Relaxed structures: Fm-3m LaSe(100) on Pm-3m ScAl3(100)

8 cells of LaSe(100) on 9 of ScAl3(100), with [010] along [010]; the film is strained by +0.6% and +0.6% in the plane and +0.0% along its normal. The learned potential PET-MAD placed the film on the substrate, for up to three pairs of terminations. DFT then relaxed up to 6 Å on each side of the interface, with the rest of the substrate held and the rest of the film rigid, and the same atoms of each slab alone.

The interface (81 Al, 32 La, 27 Sc and 32 Se atoms), relaxed in r2SCAN+rVV10:
172
Lattice="12.2383 0 0 0 12.2383 0 0 0 35.84" pbc="T T F"
Sc 0 0.003 6.585
Sc 4.079 0.003 6.585
Sc 8.159 0.003 6.585
Al 2.039 2.045 6.563
Al 6.119 2.045 6.563
Al 10.198 2.045 6.563
Sc 0 4.083 6.585
Sc 4.079 4.083 6.585
Sc 8.159 4.083 6.585
Al 2.039 6.124 6.563
Al 6.119 6.124 6.563
Al 10.198 6.124 6.563
Sc 0 8.162 6.585
Sc 4.079 8.162 6.585
Sc 8.159 8.162 6.585
Al 2.039 10.204 6.563
Al 6.119 10.204 6.563
Al 10.198 10.204 6.563
Al 2.042 0.006 8.592
Al 6.121 0.006 8.592
Al 10.2 0.006 8.592
Al 0 2.043 8.591
Al 4.08 2.043 8.591
Al 8.159 2.043 8.591
Al 2.042 4.086 8.592
Al 6.121 4.086 8.592
Al 10.2 4.086 8.592
Al 0 6.122 8.591
Al 4.08 6.122 8.591
Al 8.159 6.122 8.591
Al 2.042 8.165 8.592
Al 6.121 8.165 8.592
Al 10.2 8.165 8.592
Al 0 10.202 8.591
Al 4.08 10.202 8.591
Al 8.159 10.202 8.591
Sc 0 0.001 10.666
Sc 4.079 0.001 10.666
Sc 8.159 0.001 10.666
Al 2.041 2.042 10.659
Al 6.12 2.042 10.659
Al 10.2 2.042 10.659
Sc 0 4.08 10.666
Sc 4.079 4.08 10.666
Sc 8.159 4.08 10.666
Al 2.041 6.121 10.659
Al 6.12 6.121 10.659
Al 10.2 6.121 10.659
Sc 0 8.16 10.666
Sc 4.079 8.16 10.666
Sc 8.159 8.16 10.666
Al 2.041 10.201 10.659
Al 6.12 10.201 10.659
Al 10.2 10.201 10.659
Al 2.05 0.005 12.702
Al 6.132 0.006 12.714
Al 8.157 2.03 12.709
Al 0.007 2.05 12.703
Al 4.089 2.052 12.731
Al 2.051 4.088 12.742
Al 6.111 4.076 12.732
Al 10.207 4.077 12.706
Al 0.015 6.122 12.731
Al 4.076 6.112 12.744
Al 8.157 6.115 12.706
Al 2.041 8.149 12.729
Al 6.113 8.156 12.71
Al 10.212 8.164 12.696
Al 0.001 10.188 12.693
Al 4.085 10.194 12.71
Al 8.165 10.21 12.692
Al 10.191 12.237 12.687
Sc 8.179 4.041 14.713
Sc 8.186 8.194 14.679
Sc 4.123 12.23 14.717
Sc 8.172 12.233 14.731
Sc 12.215 12.224 14.664
Al 2.05 2.037 14.801
Al 10.205 2.035 14.808
Sc 4.085 4.072 14.849
Sc 12.235 4.096 14.758
Al 6.129 6.117 14.805
Al 10.203 6.119 14.803
Sc -0.001 8.162 14.759
Sc 4.067 8.173 14.767
Al 2.048 10.201 14.796
Al 6.131 10.201 14.824
Al 10.204 10.201 14.805
Al 6.134 2.031 14.868
Al 2.04 6.123 14.876
Al 2.005 0.004 16.666
Al 0.05 1.942 16.738
Al 8.162 6.151 16.674
Al 10.257 0.026 16.818
Al 6.223 8.113 16.761
Al 10.13 8.1 16.841
Al 0.062 10.292 16.802
Al 6.158 0.011 16.936
Al 4.047 1.905 16.942
Al 8.147 2.015 16.922
Al 6.269 4.137 16.912
Al 10.159 4.108 16.888
Al 4.09 6.192 16.94
Al 8.131 10.167 16.854
Al 4.075 10.254 16.902
Al 1.967 4.086 16.963
Al 0.033 6.136 16.977
Al 2.021 8.128 16.964
La 11.72 8.851 19.588
La 8.595 11.981 19.569
La 5.582 2.743 19.735
La 11.691 2.853 19.677
La 5.524 8.919 19.718
La 2.577 11.971 19.729
La 8.62 5.803 19.756
La 2.462 5.862 19.784
Se 2.507 2.783 20.23
Se 8.64 2.766 20.224
Se 5.564 5.842 20.233
Se 11.656 5.863 20.244
Se 2.492 8.919 20.228
Se 8.613 8.877 20.174
Se 5.6 11.946 20.247
Se 11.723 11.98 20.159
Se 5.587 2.777 23.014
Se 11.703 2.78 22.992
Se 2.518 5.844 23.028
Se 8.638 5.838 23.007
Se 5.583 8.898 23.001
Se 11.698 8.905 22.982
Se 2.526 11.961 23.002
Se 8.651 11.953 22.98
La 8.641 8.898 23.147
La 11.705 11.961 23.133
La 2.527 2.79 23.172
La 8.644 2.775 23.179
La 5.57 5.835 23.168
La 11.703 5.842 23.193
La 2.521 8.897 23.182
La 5.59 11.958 23.192
Se 2.523 2.78 26.135
Se 8.643 2.78 26.135
Se 5.583 5.84 26.135
Se 11.702 5.84 26.135
Se 2.523 8.899 26.135
Se 8.643 8.899 26.135
Se 5.583 11.959 26.135
Se 11.702 11.959 26.135
La 5.584 2.781 26.18
La 11.703 2.781 26.18
La 2.524 5.84 26.18
La 8.644 5.84 26.18
La 5.584 8.9 26.18
La 11.703 8.9 26.18
La 2.524 11.959 26.18
La 8.644 11.959 26.18
La 2.52 2.785 29.03
La 8.639 2.785 29.03
La 5.58 5.845 29.03
La 11.699 5.845 29.03
La 2.52 8.904 29.03
La 8.639 8.904 29.03
La 5.58 11.964 29.03
La 11.699 11.964 29.03
Se 5.581 2.785 29.32
Se 11.7 2.785 29.32
Se 2.522 5.845 29.32
Se 8.641 5.845 29.32
Se 5.581 8.904 29.32
Se 11.7 8.904 29.32
Se 2.522 11.964 29.32
Se 8.641 11.964 29.32

The strained slab of Fm-3m LaSe(100) alone (32 La and 32 Se atoms), relaxed in r2SCAN+rVV10:
64
Lattice="12.2383 0 0 0 12.2383 0 0 0 22.4" pbc="T T F"
Se 2.56 2.777 6.506
Se 8.679 2.777 6.506
Se 5.62 5.837 6.506
Se 11.739 5.837 6.506
Se 2.56 8.896 6.506
Se 8.679 8.896 6.506
Se 5.62 11.956 6.506
Se 11.739 11.956 6.506
La 5.62 2.777 6.809
La 11.739 2.777 6.809
La 2.56 5.837 6.809
La 8.679 5.837 6.809
La 5.62 8.896 6.809
La 11.739 8.896 6.809
La 2.56 11.956 6.809
La 8.679 11.956 6.809
La 2.562 2.775 9.649
La 8.681 2.775 9.649
La 5.621 5.835 9.649
La 11.74 5.835 9.649
La 2.562 8.894 9.649
La 8.681 8.894 9.649
La 5.621 11.954 9.649
La 11.74 11.954 9.649
Se 5.621 2.775 9.719
Se 11.74 2.775 9.719
Se 2.562 5.835 9.719
Se 8.681 5.835 9.719
Se 5.621 8.894 9.719
Se 11.74 8.894 9.719
Se 2.562 11.954 9.719
Se 8.681 11.954 9.719
Se 2.562 2.773 12.685
La 5.622 2.774 12.73
Se 8.681 2.773 12.685
La 11.742 2.774 12.73
La 2.563 5.833 12.73
Se 5.621 5.833 12.685
La 8.682 5.833 12.73
Se 11.74 5.833 12.685
Se 2.562 8.892 12.685
La 5.622 8.893 12.73
Se 8.681 8.892 12.685
La 11.742 8.893 12.73
La 2.563 11.953 12.73
Se 5.621 11.952 12.685
La 8.682 11.953 12.73
Se 11.74 11.952 12.685
La 2.559 2.778 15.58
La 8.678 2.778 15.58
La 5.618 5.838 15.58
La 11.737 5.838 15.58
La 2.559 8.897 15.58
La 8.678 8.897 15.58
La 5.618 11.957 15.58
La 11.737 11.957 15.58
Se 5.62 2.778 15.87
Se 11.739 2.778 15.87
Se 2.56 5.838 15.87
Se 8.679 5.838 15.87
Se 5.62 8.897 15.87
Se 11.739 8.897 15.87
Se 2.56 11.957 15.87
Se 8.679 11.957 15.87

The interface (81 Al, 32 La, 27 Sc and 32 Se atoms), relaxed in r2SCAN+rVV10:
172
Lattice="12.2383 0 0 0 12.2383 0 0 0 35.84" pbc="T T F"
Al 2.038 0.002 6.708
Al 6.117 0.002 6.708
Al 10.197 0.002 6.708
Al 0.001 2.037 6.709
Al 4.08 2.037 6.709
Al 8.159 2.037 6.709
Al 2.038 4.082 6.708
Al 6.117 4.082 6.708
Al 10.197 4.082 6.708
Al 0.001 6.117 6.709
Al 4.08 6.117 6.709
Al 8.159 6.117 6.709
Al 2.038 8.161 6.708
Al 6.117 8.161 6.708
Al 10.197 8.161 6.708
Al 0.001 10.196 6.709
Al 4.08 10.196 6.709
Al 8.159 10.196 6.709
Sc 4.077 -0.001 8.809
Sc 8.157 -0.001 8.809
Sc 12.236 -0.001 8.809
Al 2.039 2.041 8.75
Al 6.118 2.041 8.75
Al 10.198 2.041 8.75
Sc 4.077 4.078 8.809
Sc 8.157 4.078 8.809
Sc 12.236 4.078 8.809
Al 2.039 6.12 8.75
Al 6.118 6.12 8.75
Al 10.198 6.12 8.75
Sc 4.077 8.158 8.809
Sc 8.157 8.158 8.809
Sc 12.236 8.158 8.809
Al 2.039 10.2 8.75
Al 6.118 10.2 8.75
Al 10.198 10.2 8.75
Al 2.04 0.001 10.838
Al 6.12 0.001 10.838
Al 10.199 0.001 10.838
Al 4.077 2.039 10.838
Al 8.157 2.039 10.838
Al 12.236 2.039 10.838
Al 2.04 4.08 10.838
Al 6.12 4.08 10.838
Al 10.199 4.08 10.838
Al 4.077 6.118 10.838
Al 8.157 6.118 10.838
Al 12.236 6.118 10.838
Al 2.04 8.159 10.838
Al 6.12 8.159 10.838
Al 10.199 8.159 10.838
Al 4.077 10.198 10.838
Al 8.157 10.198 10.838
Al 12.236 10.198 10.838
Sc 8.158 4.079 12.846
Sc 8.159 0.011 12.89
Al 2.039 2.023 12.89
Al 6.123 2.044 12.876
Al 10.193 2.044 12.876
Sc 4.09 4.079 12.89
Sc 12.227 4.079 12.89
Al 2.039 6.136 12.89
Al 6.123 6.114 12.876
Al 10.193 6.114 12.876
Sc 8.159 8.148 12.89
Sc 0.005 8.164 12.877
Sc 4.074 8.164 12.878
Al 2.039 10.199 12.883
Al 6.102 10.199 12.89
Al 10.215 10.199 12.89
Sc 0.005 12.233 12.878
Sc 4.074 12.233 12.878
Al 6.101 0.023 14.938
Al 10.217 0.022 14.938
Al 4.102 2.021 14.937
Al 12.215 2.02 14.937
Al 2.04 4.08 14.891
Al 4.101 6.139 14.938
Al 12.216 6.14 14.937
Al 6.099 8.137 14.937
Al 10.219 8.137 14.937
Al 8.159 10.2 14.892
Al 8.158 2.084 14.964
Al 6.163 4.079 14.964
Al 10.153 4.079 14.963
Al 8.159 6.074 14.963
Al 2.039 8.216 14.999
Al 0.057 10.198 14.999
Al 4.022 10.198 14.998
Al 2.039 12.182 14.998
Al 2.039 1.983 16.79
Al 2.039 6.178 16.793
Al 6.061 10.198 16.791
Al 10.257 10.198 16.792
Sc 0.087 4.08 16.889
Sc 3.991 4.08 16.893
Sc 8.159 8.245 16.887
Sc 8.159 12.149 16.896
Al 6.176 2.096 16.962
Al 10.142 2.095 16.961
Al 6.174 6.064 16.96
Al 10.144 6.065 16.959
Sc 4.15 0.071 17.089
Sc 12.168 0.071 17.09
Sc 4.15 8.09 17.092
Sc 12.169 8.089 17.094
Sc 8.16 4.082 17.198
Al 2.04 10.2 17.577
La 2.045 1.022 19.92
La 8.165 1.116 19.944
La 5.188 4.092 19.943
La 11.142 4.092 19.942
La 8.165 7.069 19.941
La 2.045 7.157 19.922
La 5.096 10.209 19.92
La 11.232 10.209 19.921
Se 2.048 4.089 20.044
Se 8.165 4.093 20.022
Se 8.164 10.215 20.043
Se 5.057 0.983 20.083
Se 11.272 0.983 20.082
Se 5.057 7.198 20.081
Se 11.271 7.198 20.08
Se 2.045 10.209 20.378
Se 2.046 1.041 23.043
Se 8.165 1.022 23.027
Se 5.094 4.093 23.027
Se 11.237 4.092 23.026
Se 2.046 7.143 23.044
Se 8.165 7.165 23.025
Se 5.114 10.212 23.043
Se 11.216 10.212 23.044
La 5.099 1.027 23.123
La 11.231 1.027 23.122
La 2.046 4.092 23.109
La 8.165 4.093 23.068
La 5.099 7.158 23.122
La 11.231 7.158 23.122
La 8.165 10.213 23.109
La 2.046 10.211 23.214
La 2.046 1.034 26.148
Se 5.105 1.033 26.103
La 8.165 1.034 26.148
Se 11.224 1.033 26.103
Se 2.045 4.093 26.103
La 5.106 4.093 26.148
Se 8.164 4.093 26.103
La 11.225 4.093 26.148
La 2.046 7.153 26.148
Se 5.105 7.152 26.103
La 8.165 7.153 26.148
Se 11.224 7.152 26.103
Se 2.045 10.212 26.103
La 5.106 10.213 26.148
Se 8.164 10.212 26.103
La 11.225 10.213 26.148
La 5.102 1.038 28.998
La 11.221 1.038 28.998
La 2.042 4.098 28.998
La 8.161 4.098 28.998
La 5.102 7.157 28.998
La 11.221 7.157 28.998
La 2.042 10.217 28.998
La 8.161 10.217 28.998
Se 2.043 1.038 29.288
Se 8.163 1.038 29.288
Se 5.103 4.097 29.288
Se 11.222 4.097 29.288
Se 2.043 7.157 29.288
Se 8.163 7.157 29.288
Se 5.103 10.217 29.288
Se 11.222 10.217 29.288
